Relaxed crystal structures

YMnW2O8 (P2), relaxed in r2SCAN+U:
{"group": "P2", "cell": {"a": 9.947, "b": 5.611, "c": 5.155, "beta": 94.77}, "sites": [["Y", "1a", 0, 0.2, 0], ["Y", "1b", 0, 0.7428, 0.5], ["Mn", "1c", 0.5, 0.1547, 0], ["Mn", "1d", 0.5, 0.7969, 0.5], ["W", "2e", 0.261, 0.6468, -0.0244], ["W", "2e", 0.254, 0.2873, 0.4795], ["O", "2e", 0.1217, 0.062, 0.3521], ["O", "2e", 0.1331, 0.8655, 0.8591], ["O", "2e", 0.132, 0.4028, 0.7314], ["O", "2e", 0.1391, 0.5428, 0.2344], ["O", "2e", 0.3834, 0.0962, 0.6303], ["O", "2e", 0.3811, 0.8437, 0.1379], ["O", "2e", 0.3495, 0.3613, 0.1552], ["O", "2e", 0.352, 0.5856, 0.6745]]}
